Relaxed structures from a DFT study of the etch step (*O)2SiF2 + H2S(g) → (*O)SiF2(SH) + *OH (H2S breaking the Si-O back bond; once the site has reacted with 1 HF) on α-cristobalite SiO2(101) with 4.9 single silanols per nm²

They can include metastable forms, forms that only their symmetry keeps from distorting, and reference structures, such as a clean host or a free molecule. Many lattices were held, and may come from another functional. Learned potentials proposed many of the starting structures, and made any amorphous part.

A slab (2 F, 18 H, 63 O, 1 S and 32 Si atoms), relaxed in r2SCAN+rVV10 with the first 40 atoms held:
116
Lattice="12.8567 0 0 -2.0524 12.6918 0 0 0 22.5" pbc="T T F"
H 7.08 2.814 6
H 3.353 5.987 6
H -0.375 9.16 6
H 8.755 12.333 6
H 1.73 0.184 6.474
H 10.859 3.357 6.474
H 7.132 6.53 6.474
H 3.405 9.703 6.474
O 5.86 1.102 7.332
O 2.133 4.275 7.332
O 11.262 7.448 7.332
O 7.535 10.621 7.332
Si 6.589 2.542 7.355
Si 2.862 5.715 7.355
Si -0.866 8.888 7.355
Si 8.264 12.061 7.355
Si 2.254 0.295 7.843
O 9.267 0.518 7.774
Si 11.383 3.467 7.843
O 5.539 3.691 7.774
Si 7.656 6.64 7.843
O 1.812 6.864 7.774
Si 3.929 9.813 7.843
O 10.941 10.037 7.774
O 0 2.816 7.898
O 9.129 5.989 7.898
O 5.402 9.162 7.898
O 1.675 12.335 7.898
Si 5.232 0.017 8.345
O 2.383 1.84 8.29
Si 1.505 3.19 8.345
O 11.512 5.013 8.29
Si 10.634 6.363 8.345
O 7.785 8.186 8.29
Si 6.907 9.536 8.345
O 4.058 11.358 8.29
O 7.806 2.577 8.414
O 4.078 5.75 8.414
O 0.351 8.923 8.414
O 9.481 12.096 8.414
Si 10.777 11.238 8.85
Si 9.106 1.72 8.851
O 10.41 2.674 8.866
Si 5.378 4.891 8.856
O 6.682 5.845 8.865
Si 1.65 8.066 8.854
O 2.955 9.019 8.867
O -0.773 12.189 8.867
O 5.249 0.641 9.83
O 1.558 3.853 9.814
O 10.679 7.022 9.815
O 6.889 10.176 9.828
O 10.544 10.665 10.341
O 8.934 1.161 10.364
O 5.197 4.301 10.353
O 1.445 7.507 10.357
O 0.206 2.125 11.218
O 9.19 5.378 11.198
O 5.662 8.324 11.242
Si 4.575 0.393 11.272
Si 0.921 3.577 11.263
Si 10.01 6.776 11.255
Si 6.265 9.835 11.276
O 1.777 11.645 11.28
O 3.475 1.546 11.571
O -0.143 4.739 11.61
O 9.01 7.988 11.603
O 5.096 10.912 11.609
Si 9.517 1.417 11.849
Si 5.701 4.432 11.889
Si 1.956 7.665 11.887
Si 11.076 10.833 11.86
O 3.439 7.06 12.046
O -0.321 10.155 12
H 6.607 0.327 12.134
O 10.97 0.766 12.067
O 7.198 3.85 12.082
O 9.643 2.988 12.2
Si 8.724 4.314 12.333
O 2.046 9.217 12.346
O -1.59 12.39 12.258
O 5.709 0.553 12.422
Si 12.521 1.097 12.353
O 2.088 3.63 12.388
O 5.769 5.965 12.37
O 11.178 6.753 12.375
Si 4.987 7.378 12.379
O 7.443 9.963 12.383
Si 1.195 10.589 12.355
H 4.771 10.872 12.519
Si 3.349 2.673 12.729
Si -0.369 5.876 12.744
O 4.695 3.567 12.821
O 0.922 6.848 12.833
Si 8.756 9.099 12.758
O 8.486 0.676 12.863
O 10.035 10.091 12.851
O -0.132 1.786 13.816
O 8.92 5.004 13.796
O 5.085 8.104 13.825
O 1.315 11.349 13.797
O 2.982 1.953 14.147
H 0.772 1.752 14.167
H 9.812 4.94 14.169
O -0.738 5.17 14.165
H 5.966 8.248 14.194
O 8.417 8.37 14.171
H 3.343 1.068 14.286
H 6.32 2.068 14.302
H -0.359 4.301 14.339
H 8.73 7.466 14.295
Si 8.175 0.376 14.415
F 5.338 11.688 14.428
H 1.272 10.809 14.591
F 9.509 0.13 15.217
S 7.137 1.919 15.363

A slab (2 F, 18 H, 63 O, 1 S and 32 Si atoms), relaxed in r2SCAN+rVV10 with the first 40 atoms held:
116
Lattice="12.8567 0 0 -2.0524 12.6918 0 0 0 22.5" pbc="T T F"
H 7.08 2.814 6
H 3.353 5.987 6
H -0.375 9.16 6
H 8.755 12.333 6
H 1.73 0.184 6.474
H 10.859 3.357 6.474
H 7.132 6.53 6.474
H 3.405 9.703 6.474
O 5.86 1.102 7.332
O 2.133 4.275 7.332
O 11.262 7.448 7.332
O 7.535 10.621 7.332
Si 6.589 2.542 7.355
Si 2.862 5.715 7.355
Si -0.866 8.888 7.355
Si 8.264 12.061 7.355
Si 2.254 0.294 7.843
O 9.266 0.518 7.774
Si 11.383 3.467 7.843
O 5.539 3.691 7.774
Si 7.656 6.64 7.843
O 1.812 6.864 7.774
Si 3.929 9.813 7.843
O 10.942 10.037 7.774
O 0 2.816 7.898
O 9.129 5.989 7.898
O 5.402 9.162 7.898
O 1.675 12.335 7.898
Si 5.232 0.017 8.345
O 2.383 1.84 8.29
Si 1.505 3.19 8.345
O 11.512 5.013 8.29
Si 10.634 6.363 8.345
O 7.785 8.186 8.29
Si 6.907 9.536 8.345
O 4.058 11.358 8.29
O 7.806 2.577 8.414
O 4.078 5.75 8.414
O 0.351 8.923 8.414
O 9.48 12.096 8.414
Si 10.777 11.238 8.849
Si 9.105 1.718 8.851
O 10.408 2.672 8.868
Si 5.379 4.892 8.852
O 6.678 5.851 8.862
Si 1.652 8.066 8.854
O 2.954 9.022 8.865
O -0.774 12.19 8.865
O 1.542 3.88 9.802
O 10.657 7.049 9.806
O 6.946 10.157 9.831
O 5.259 0.6 9.855
O 5.208 4.294 10.341
O 10.536 10.672 10.34
O 8.924 1.12 10.357
O 1.462 7.497 10.356
H 5.413 12.045 11.029
O 0.12 2.231 11.218
Si 0.874 3.664 11.248
O 9.067 5.536 11.218
Si 9.95 6.888 11.242
Si 4.494 0.457 11.278
O 5.407 8.587 11.325
Si 6.198 9.991 11.252
O 1.594 11.761 11.269
O 5.143 11.212 11.439
O 3.52 1.74 11.47
O -0.165 4.863 11.558
O 8.991 8.148 11.559
Si 9.489 1.515 11.832
Si 5.68 4.54 11.873
Si 1.912 7.73 11.897
Si 11.031 10.909 11.862
O 9.629 3.11 12.001
O 10.926 0.851 12.114
O 7.159 3.947 12.14
O -0.395 10.198 12.075
O 5.77 6.119 12.191
O 3.373 7.114 12.177
O -1.622 12.477 12.187
Si 8.696 4.398 12.313
O 2.009 9.303 12.258
Si 12.488 1.179 12.354
O 2.025 3.71 12.385
O 11.103 6.834 12.377
Si 4.926 7.478 12.418
O 7.344 10.061 12.405
Si 1.131 10.655 12.358
O 5.51 0.533 12.535
Si 3.335 2.801 12.688
Si -0.429 5.967 12.718
Si 8.69 9.22 12.737
H 4.003 12.442 12.703
O 4.624 3.768 12.823
O 0.836 6.967 12.84
O 8.433 0.899 12.89
O 9.941 10.239 12.857
O -0.112 1.828 13.821
O 8.977 4.951 13.814
O 1.312 11.347 13.822
O 5.147 8.05 13.917
H 0.805 1.789 14.137
O 2.97 2.022 14.072
H 9.903 4.948 14.103
O -0.805 5.223 14.119
O 8.333 8.472 14.137
H 6.06 8.095 14.234
H 6.165 10.933 14.248
H 3.502 1.243 14.281
H -0.368 4.388 14.323
H 8.843 7.697 14.395
Si 8.156 0.776 14.471
H 1.536 10.775 14.56
F 7.143 1.883 14.949
S 5.268 11.616 14.986
F 9.52 1.061 15.217
